Relaxed point defects in Sb2OF8 (C2/c)

Each is one defect in a periodic cell, named by the atoms that it adds and removes. Nearby atoms may have rearranged, and its site needn't be the most stable one. Unless it was free, the lattice is the bulk crystal's, which may come from another functional.

One interstitial H atom (F64HO8Sb16, charge -1), loosely relaxed in r2SCAN+rVV10:
89
Lattice="-8.4549 -4.9482 -0.0308 -8.4549 4.9482 -0.0308 0.3434 0 -13.6108" pbc="T T T"
H -11.509 -0.031 -13.594
F -11.245 -0.703 -12.98
F -7.749 -0.541 -12.89
F -12.421 1.649 -12.499
F -9.477 1.62 -12.541
F -3.895 1.666 -12.527
F -8.201 4.105 -12.485
F -9.52 -3.31 -12.371
F -6.632 -3.112 -12.355
F -13.744 -0.768 -12.374
F -5.177 -0.788 -12.446
F -2.436 -0.705 -12.364
F -6.548 1.862 -12.374
Sb -9.197 -0.079 -11.694
Sb -5.205 -2.347 -11.44
Sb -1.019 0.021 -11.406
Sb -5.111 2.56 -11.432
O -12.25 -1.749 -10.251
F -6.644 -1.502 -10.275
O -8.031 0.84 -10.291
O -8.174 -4.259 -10.21
O -3.982 -1.677 -10.16
F -2.434 0.806 -10.173
F -13.961 0.977 -10.203
F -5.375 0.973 -10.195
F -9.724 3.376 -10.209
F -6.557 3.416 -10.192
F -11.028 0.983 -10.137
F -9.561 -1.932 -9.865
Sb -15.355 0.064 -8.987
Sb -6.919 0.163 -8.961
Sb -11.18 2.473 -8.963
Sb -11.081 -2.489 -8.889
F -5.504 -0.673 -8.094
F -13.888 -0.639 -8.093
F -6.892 -3.287 -8.005
F -2.622 -0.868 -7.992
F -4.03 1.607 -7.97
F -9.717 1.782 -8.031
F -11.094 -0.912 -7.897
F -8.154 -0.756 -7.905
F -12.468 1.682 -7.869
F -6.769 1.719 -7.946
F -8.128 4.064 -7.931
F -9.852 -3.418 -7.827
F -8.354 -4.083 -5.671
F -12.67 -1.598 -5.693
F -4.203 -1.554 -5.651
F -13.974 0.821 -5.651
F -6.933 -1.78 -5.559
F -9.714 -1.691 -5.617
F -11.125 0.669 -5.572
F -5.548 0.787 -5.643
F -8.403 0.895 -5.645
F -6.93 3.16 -5.556
F -9.739 3.263 -5.635
F -2.66 0.681 -5.543
Sb -5.468 -2.519 -4.701
Sb -9.67 -0.079 -4.707
Sb -1.193 -0.071 -4.705
Sb -5.476 2.384 -4.707
F -6.877 -3.429 -3.462
F -14.212 -0.953 -3.46
F -11.107 -0.966 -3.489
F -2.649 -0.921 -3.458
F -6.862 1.517 -3.456
O -12.662 1.75 -3.468
O -4.188 1.678 -3.482
F -9.947 -3.423 -3.438
F -5.75 -0.932 -3.423
O -8.434 -0.75 -3.419
F -9.999 1.536 -3.428
O -8.437 4.199 -3.427
Sb -11.401 -2.583 -2.244
Sb -15.613 -0.068 -2.211
Sb -11.399 2.454 -2.231
Sb -7.177 -0.074 -2.145
F -12.737 -1.636 -1.365
F -9.988 -1.8 -1.325
F -7.054 -1.727 -1.32
F -14.149 0.678 -1.346
F -5.717 0.674 -1.288
F -11.382 0.821 -1.308
F -8.446 0.99 -1.318
F -9.956 3.163 -1.32
F -8.408 -4.062 -1.197
F -4.207 -1.589 -1.191
F -2.869 0.785 -1.249
F -7.089 3.292 -1.233

One interstitial H atom (F64HO8Sb16, atomic moments summing to 0.9 μB), loosely relaxed in r2SCAN+rVV10:
89
Lattice="-8.4549 -4.9482 -0.0308 -8.4549 4.9482 -0.0308 0.3434 0 -13.6108" pbc="T T T"
F -13.862 -0.84 -12.564
F -8.19 -0.793 -12.588
F -4.094 1.6 -12.576
F -9.545 -3.291 -12.458
F -12.46 1.573 -12.507
F -9.553 1.676 -12.46
F -8.204 4.084 -12.474
F -6.703 -3.11 -12.355
F -5.288 -0.794 -12.43
F -2.427 -0.757 -12.427
F -6.808 1.714 -12.441
F -10.928 -0.636 -12.256
Sb -5.378 2.51 -11.584
Sb -5.23 -2.391 -11.486
Sb -9.366 0.115 -11.48
Sb -1.05 0.057 -11.478
H -11.843 -1.243 -11.113
O -12.424 -1.692 -10.46
F -6.639 -1.478 -10.259
F -9.554 -1.409 -10.282
F -2.439 0.779 -10.298
F -13.982 0.951 -10.268
F -6.686 3.394 -10.295
O -8.227 -4.208 -10.237
O -3.956 -1.736 -10.237
O -8.105 0.853 -10.247
F -10.834 0.955 -10.245
F -5.482 1.01 -10.217
F -9.724 3.372 -10.227
Sb -15.413 0.083 -9.024
Sb -6.915 0.105 -8.959
Sb -11.151 2.554 -8.99
Sb -11.058 -2.449 -8.774
F -13.922 -0.688 -8.233
F -5.456 -0.658 -8.11
F -9.713 1.81 -8.086
F -6.846 -3.275 -8.047
F -8.179 -0.852 -7.994
F -2.656 -0.794 -8.018
F -12.423 1.619 -8.012
F -6.849 1.684 -7.994
F -8.169 4.074 -7.964
F -11.069 -0.76 -7.926
F -4.092 1.717 -7.895
F -9.665 -3.315 -7.822
F -12.611 -1.565 -5.681
F -4.156 -1.588 -5.674
F -13.94 0.823 -5.658
F -8.392 0.89 -5.694
F -8.358 -4.059 -5.642
F -6.859 -1.772 -5.568
F -9.721 -1.649 -5.623
F -11.1 0.715 -5.565
F -5.481 0.828 -5.61
F -6.863 3.182 -5.561
F -9.708 3.311 -5.638
F -2.641 0.707 -5.514
Sb -5.415 -2.529 -4.686
Sb -9.65 -0.043 -4.698
Sb -1.184 -0.049 -4.654
Sb -5.416 2.43 -4.678
F -11.067 -0.924 -3.462
F -6.84 1.549 -3.453
F -9.925 -3.399 -3.404
F -6.834 -3.406 -3.446
F -14.161 -0.926 -3.425
F -5.705 -0.93 -3.406
F -2.611 -0.93 -3.429
O -8.383 -0.728 -3.444
F -9.93 1.547 -3.413
O -12.612 1.746 -3.448
O -4.161 1.754 -3.411
O -8.39 4.214 -3.414
Sb -11.352 -2.52 -2.185
Sb -15.58 -0.051 -2.193
Sb -7.128 -0.051 -2.18
Sb -11.356 2.425 -2.183
F -9.907 -1.766 -1.299
F -14.129 0.7 -1.315
F -5.684 0.704 -1.294
F -9.906 3.175 -1.306
F -8.38 -4.061 -1.169
F -12.602 -1.574 -1.188
F -7.06 -1.645 -1.234
F -4.165 -1.589 -1.164
F -11.285 0.828 -1.241
F -2.836 0.829 -1.217
F -8.387 0.901 -1.204
F -7.056 3.293 -1.23

One interstitial H atom (F128HO16Sb32, charge +1), loosely relaxed in r2SCAN+rVV10:
177
Lattice="-8.4549 -9.8965 -0.0308 -8.4549 9.8965 -0.0308 0.3434 0 -13.6108" pbc="T T T"
F -8.217 -5.838 -12.474
F -12.435 -3.352 -12.516
F -3.993 -3.367 -12.478
F -8.21 -0.893 -12.489
F -13.789 -0.826 -12.453
F -12.427 1.566 -12.52
F -3.996 1.594 -12.492
F -8.214 4.061 -12.498
F -8.209 9 -12.503
F -5.329 -5.795 -12.401
F -10.941 -5.666 -12.398
F -9.521 -3.318 -12.422
F -5.318 -0.814 -12.437
F -10.921 -0.709 -12.374
F -2.475 -0.715 -12.353
F -9.539 1.646 -12.436
F -1.09 1.635 -12.406
F -6.719 1.762 -12.383
F -5.319 4.121 -12.446
F -10.928 4.242 -12.374
F -9.542 6.596 -12.44
F -6.697 6.712 -12.374
F -6.703 -8.13 -12.349
F -6.698 -3.194 -12.334
Sb -9.502 -4.924 -11.498
Sb -13.706 -2.431 -11.523
Sb -5.241 -2.406 -11.496
Sb -9.469 0.046 -11.5
Sb -1.018 0.028 -11.478
Sb -13.683 2.489 -11.518
Sb -5.271 2.521 -11.51
Sb -9.472 4.996 -11.504
F -10.906 -4.034 -10.271
O -12.449 -1.745 -10.259
F -15.135 -1.563 -10.285
F -10.898 0.924 -10.267
F -6.677 3.397 -10.264
F -10.904 5.869 -10.269
O -8.232 -9.186 -10.229
F -9.777 -6.519 -10.225
F -6.701 -6.508 -10.216
O -8.265 -4.277 -10.172
F -5.527 -4.041 -10.193
O -3.992 -1.755 -10.218
F -9.758 -1.559 -10.22
F -6.668 -1.567 -10.247
F -1.31 -1.56 -10.194
O -8.214 0.72 -10.233
F -13.997 0.914 -10.231
F -5.538 0.923 -10.22
F -2.461 0.91 -10.242
O -12.464 3.19 -10.235
O -4.008 3.199 -10.243
F -9.767 3.398 -10.222
O -8.216 5.674 -10.237
F -5.528 5.87 -10.216
Sb -6.919 -4.908 -9.011
Sb -11.19 -2.42 -8.995
Sb -2.729 -2.439 -8.958
Sb -15.423 0.02 -9.005
Sb -6.951 0.047 -8.972
Sb -11.174 2.516 -8.985
Sb -2.772 2.489 -8.989
Sb -6.95 4.996 -8.978
F -9.758 -8.107 -8.108
F -11.112 -5.814 -8.061
F -9.751 -3.192 -8.107
F -11.11 -0.827 -8.052
F -13.965 -0.71 -8.124
F -5.503 -0.717 -8.099
F -9.724 1.77 -8.105
F -11.132 4.12 -8.055
F -5.494 4.242 -8.107
F -9.735 6.709 -8.106
F -6.918 -8.269 -8.036
F -5.582 -5.717 -8.028
F -12.44 -3.367 -8
F -6.923 -3.363 -7.996
F -3.998 -3.376 -7.973
F -8.203 -0.902 -7.981
F -2.664 -0.836 -8.025
F -12.44 1.584 -7.995
F -6.877 1.646 -8.035
F -4.011 1.561 -7.97
F -8.207 4.063 -7.981
F -6.877 6.594 -8.038
F -8.224 8.992 -7.968
F -8.257 -5.862 -7.915
H -8.776 -6.136 -6.884
F -9.375 -6.347 -5.941
F -8.36 -8.974 -5.685
F -8.304 -3.962 -5.698
F -12.543 -1.581 -5.708
F -4.09 -1.567 -5.678
F -13.864 0.826 -5.651
F -8.328 0.91 -5.692
F -4.075 3.343 -5.687
F -12.546 3.375 -5.705
F -8.327 5.887 -5.678
F -6.779 -6.719 -5.572
F -11.006 -4.246 -5.604
F -5.43 -4.103 -5.604
F -15.256 -1.752 -5.6
F -6.802 -1.753 -5.552
F -9.666 -1.621 -5.624
F -11.044 0.728 -5.569
F -5.426 0.835 -5.619
F -6.8 3.199 -5.572
F -9.65 3.349 -5.635
F -11.043 5.685 -5.565
F -5.408 5.784 -5.618
F -9.677 8.241 -5.641
F -2.571 0.728 -5.542
Sb -13.81 -2.509 -4.718
Sb -5.346 -2.496 -4.676
Sb -1.136 -0.064 -4.667
Sb -9.588 -0.015 -4.692
Sb -13.785 2.419 -4.708
Sb -5.359 2.439 -4.689
Sb -9.583 4.943 -4.692
Sb -9.548 -4.844 -4.641
F -10.913 -5.914 -3.615
O -8.292 -5.648 -3.484
O -12.528 -3.175 -3.458
F -15.228 1.555 -3.495
F -6.773 1.562 -3.452
F -11.004 4.048 -3.454
F -6.766 6.511 -3.451
F -5.638 -5.868 -3.405
F -6.777 -3.388 -3.44
F -9.845 -3.316 -3.399
O -4.097 -3.18 -3.407
F -14.092 -0.917 -3.434
F -11.018 -0.892 -3.448
F -5.64 -0.91 -3.396
F -2.56 -0.901 -3.422
O -8.331 -0.707 -3.433
F -9.859 1.577 -3.414
F -1.398 1.563 -3.405
O -12.537 1.76 -3.433
O -4.082 1.758 -3.434
F -5.627 4.031 -3.411
O -8.316 4.247 -3.442
F -9.862 6.534 -3.41
O -8.321 9.167 -3.444
Sb -7.034 -4.986 -2.172
Sb -11.334 -2.46 -2.154
Sb -15.523 -0.043 -2.207
Sb -7.07 -0.031 -2.168
Sb -2.828 2.411 -2.168
Sb -11.276 2.457 -2.176
Sb -7.06 4.914 -2.171
Sb -2.843 -2.504 -2.138
F -9.837 -6.681 -1.361
F -5.599 -4.234 -1.274
F -11.22 -4.096 -1.281
F -9.864 -1.745 -1.282
F -15.459 -1.64 -1.266
F -14.079 0.718 -1.325
F -5.615 0.719 -1.295
F -9.828 3.205 -1.294
F -5.605 5.665 -1.298
F -9.858 8.161 -1.286
F -8.33 -8.993 -1.197
F -7.013 -6.591 -1.247
F -8.326 -4.07 -1.205
F -7.011 -1.634 -1.234
F -12.601 -1.548 -1.157
F -2.752 0.829 -1.211
F -11.224 0.855 -1.242
F -8.332 0.902 -1.175
F -6.99 3.311 -1.241
F -12.554 3.376 -1.188
F -4.07 3.394 -1.202
F -11.227 5.793 -1.235
F -8.318 5.85 -1.177
F -4.113 -1.573 -1.15
